Relaxed point defects in Sc3SeS2 (Immm)

Each is one defect in a periodic cell, named by the atoms that it adds and removes. Nearby atoms may have rearranged, and its site needn't be the most stable one. Unless it was free, the lattice is the bulk crystal's, which may come from another functional.

One interstitial H atom (HS24Sc36Se12), relaxed in r2SCAN with the lattice free:
73
Lattice="0 -10.6158 -0.0032 -11.2341 5.3079 0.0016 0 5.3045 -11.2732" pbc="T T T"
Se -3.746 2.632 -11.266
Se -7.468 2.655 -11.255
Se -11.229 7.94 -11.264
Se -7.507 7.963 -11.254
Se -3.727 -2.678 -11.222
Se -0.014 -2.678 -11.222
S -1.87 5.18 -9.584
S -1.87 -0.057 -9.415
S -9.4 0.008 -9.408
S -5.63 0.007 -9.414
S -9.344 5.315 -9.413
S -5.575 5.316 -9.407
Sc -5.658 -2.569 -9.237
Sc -5.6 2.58 -9.21
Sc -1.87 2.615 -9.214
Sc -9.316 2.739 -9.235
Sc -9.375 7.888 -9.208
Sc -1.87 -2.848 -9.109
Sc -3.563 -5.231 -7.642
Sc -0.178 -5.231 -7.642
H -1.87 -4.064 -7.553
Sc -7.461 0.013 -7.649
Sc -3.783 0.078 -7.649
Sc -7.514 5.321 -7.647
Sc -11.192 5.386 -7.648
S -7.505 -2.641 -7.471
S -3.852 -2.559 -7.463
S -11.122 2.749 -7.462
S -7.47 2.667 -7.469
S -3.737 2.701 -7.468
S -0.004 2.701 -7.468
Sc -1.87 -2.757 -5.778
Se -5.578 -5.297 -5.667
Sc -9.355 -2.648 -5.659
Se -1.87 -0.07 -5.658
Se -9.397 0.011 -5.665
Sc -1.87 2.583 -5.69
Sc -5.62 2.66 -5.657
Sc -5.679 -2.645 -5.62
Se -5.63 0.01 -5.583
Sc -9.296 2.662 -5.618
Se -9.345 5.318 -5.581
Se -1.87 -5.403 -5.427
S 0.001 -7.982 -3.773
S -3.736 -2.673 -3.806
S -0.004 -2.673 -3.806
S -7.511 -2.646 -3.771
S -3.742 2.634 -3.77
S -7.463 2.661 -3.769
Sc -7.403 -5.299 -3.581
Sc -7.571 0.009 -3.58
Sc -3.683 -0.014 -3.585
Sc -0.058 -0.014 -3.585
Sc -3.823 -5.323 -3.53
Sc -11.152 -0.015 -3.528
Sc -1.87 -8.109 -1.99
Sc -5.621 -2.785 -2.015
Sc -9.359 -2.562 -1.985
Sc -1.87 -2.545 -2.008
Sc -9.354 2.523 -2.014
Sc -5.616 2.746 -1.983
S -9.338 -5.32 -1.861
S -5.636 -0.012 -1.859
S -1.87 -0.02 -1.874
S -5.625 -5.325 -1.809
S -1.87 -5.324 -1.808
S -9.35 -0.017 -1.807
Sc -3.686 -0.02 -0.121
Sc -0.055 -0.02 -0.121
Sc -7.42 -5.302 -0.023
Sc -3.828 -5.323 -0.005
Sc -11.147 -0.015 -0.003
Sc -7.554 0.006 -0.021
